Relaxed surfaces of IrNi2PtO8 (Cmm2)

Miller indices refer to the conventional cell with roughly a = 6.2 Å, b = 6.3 Å, c = 6.1 Å. A slab's termination, or an adsorbate's site, needn't be the most stable one. Unless it was free, the lattice is the bulk crystal's, which may come from another functional.

A (010) slab (8 Ir, 16 Ni, 64 O and 8 Pt atoms), relaxed in r2SCAN:
96
Lattice="6.2173 0 0 0 12.2054 0 0 0 26.1746" pbc="T T F"
O 0 1.543 7.174
O 0 4.597 7.178
O 0 7.645 7.174
O 0 10.699 7.178
O 1.891 3.119 8.182
O 4.326 3.119 8.182
O 1.891 9.221 8.182
O 4.326 9.221 8.182
Ir 0 0.014 8.329
Ni 0 3.074 8.339
Ir 0 6.117 8.329
Ni 0 9.177 8.339
O 1.895 0.007 8.367
O 4.322 0.007 8.367
Pt 3.109 1.603 8.417
O 1.895 6.11 8.367
O 4.322 6.11 8.367
Pt 3.109 7.706 8.417
Ni 3.109 4.581 8.513
Ni 3.109 10.683 8.512
O 0 1.612 9.525
O 0 7.714 9.525
O 0 4.549 9.556
O 0 10.652 9.556
O 3.109 1.515 10.347
O 3.109 7.618 10.347
O 3.109 4.566 10.393
O 3.109 10.668 10.393
O 1.214 0.014 11.474
O 5.004 0.014 11.474
Pt 0 1.605 11.495
O 1.227 3.137 11.515
O 4.99 3.137 11.515
Ni 0 4.602 11.459
O 1.214 6.116 11.474
O 5.004 6.116 11.474
Pt 0 7.708 11.494
O 1.227 9.239 11.515
O 4.99 9.239 11.515
Ni 0 10.705 11.459
Ni 3.109 3.093 11.58
Ir 3.109 6.082 11.564
Ni 3.109 9.196 11.58
Ir 3.109 12.185 11.564
O 3.109 1.567 12.725
O 3.109 7.67 12.725
O 3.109 4.638 12.837
O 3.109 10.741 12.837
O 0 4.638 13.338
O 0 10.741 13.338
O 0 1.567 13.45
O 0 7.67 13.45
Ni 0 3.093 14.594
Ir 0 6.082 14.61
Ni 0 9.196 14.594
Ir 0 12.185 14.61
O 1.895 0.014 14.701
O 4.322 0.014 14.701
Pt 3.109 1.605 14.68
O 1.882 3.137 14.66
O 4.336 3.137 14.66
Ni 3.109 4.602 14.716
O 1.895 6.116 14.701
O 4.322 6.116 14.701
Pt 3.109 7.708 14.68
O 1.882 9.239 14.66
O 4.336 9.239 14.66
Ni 3.109 10.705 14.716
O 0 1.515 15.828
O 0 4.566 15.781
O 0 7.618 15.828
O 0 10.668 15.781
O 3.109 1.612 16.65
O 3.109 4.549 16.618
O 3.109 7.714 16.65
O 3.109 10.652 16.618
Ni 0 4.581 17.662
Ni 0 10.683 17.662
O 1.214 0.007 17.808
Ir 3.109 0.014 17.846
O 5.003 0.007 17.808
Pt 0 1.603 17.758
Ni 3.109 3.074 17.836
O 1.214 6.11 17.808
Ir 3.109 6.117 17.846
O 5.003 6.11 17.808
Pt 0 7.706 17.758
Ni 3.109 9.177 17.836
O 1.218 3.119 17.992
O 5 3.119 17.992
O 1.218 9.221 17.992
O 5 9.221 17.992
O 3.109 1.543 19.001
O 3.109 4.597 18.997
O 3.109 7.645 19.001
O 3.109 10.699 18.997

A (100) slab (8 Ir, 16 Ni, 64 O and 8 Pt atoms), relaxed in r2SCAN:
96
Lattice="6.2682 0 0 0 12.2054 0 0 0 26.1001" pbc="T T F"
O 0 3.157 7.156
O 0 6.094 7.162
O 0 9.26 7.156
O 0 12.197 7.162
O 1.922 4.627 8.207
O 4.346 4.627 8.207
O 1.922 10.73 8.207
O 4.346 10.73 8.207
Pt 0 1.574 8.321
O 1.959 1.577 8.273
O 4.309 1.577 8.273
Ni 0 4.609 8.329
Pt 0 7.677 8.321
O 1.959 7.68 8.273
O 4.309 7.68 8.273
Ni 0 10.712 8.329
Ir 3.134 0.028 8.451
Ni 3.134 3.13 8.45
Ir 3.134 6.131 8.451
Ni 3.134 9.233 8.45
O 0 3.155 9.534
O 0 9.258 9.534
O 0 6.071 9.56
O 0 12.173 9.56
O 3.134 0.008 10.284
O 3.134 3.134 10.346
O 3.134 6.111 10.284
O 3.134 9.236 10.346
Ni 0 3.079 11.44
Ni 0 9.181 11.44
O 1.187 1.539 11.469
O 5.081 1.539 11.469
Pt 3.134 1.585 11.54
O 1.23 4.58 11.489
Ni 3.134 4.575 11.544
O 5.038 4.58 11.489
Ir 0 6.075 11.466
O 1.187 7.642 11.469
O 5.081 7.642 11.469
Pt 3.134 7.688 11.54
O 1.23 10.682 11.489
Ni 3.134 10.678 11.544
O 5.038 10.682 11.489
Ir 0 12.178 11.466
O 3.134 6.083 12.727
O 3.134 12.186 12.727
O 3.134 3.099 12.792
O 3.134 9.202 12.792
O 0 3.099 13.308
O 0 9.202 13.308
O 0 6.083 13.373
O 0 12.186 13.373
O 1.947 1.539 14.631
O 4.321 1.539 14.631
Pt 0 1.585 14.56
Ni 0 4.575 14.556
O 1.904 4.58 14.611
O 4.364 4.58 14.611
Ir 3.134 6.075 14.634
O 1.947 7.642 14.631
O 4.321 7.642 14.631
Pt 0 7.688 14.56
Ni 0 10.678 14.556
O 1.904 10.682 14.611
O 4.364 10.682 14.611
Ir 3.134 12.178 14.634
Ni 3.134 3.079 14.66
Ni 3.134 9.181 14.66
O 0 0.008 15.816
O 0 3.134 15.754
O 0 6.111 15.816
O 0 9.236 15.754
O 3.134 6.071 16.54
O 3.134 12.173 16.54
O 3.134 3.155 16.566
O 3.134 9.258 16.566
Ir 0 0.028 17.649
Ni 0 3.13 17.65
Ir 0 6.131 17.649
Ni 0 9.233 17.65
O 1.175 1.577 17.827
Pt 3.134 1.574 17.779
O 5.094 1.577 17.827
Ni 3.134 4.609 17.771
O 1.175 7.68 17.827
Pt 3.134 7.677 17.779
O 5.094 7.68 17.827
Ni 3.134 10.712 17.771
O 1.212 4.627 17.893
O 5.056 4.627 17.893
O 1.212 10.73 17.893
O 5.056 10.73 17.893
O 3.134 3.157 18.945
O 3.134 6.094 18.938
O 3.134 9.26 18.945
O 3.134 12.197 18.938
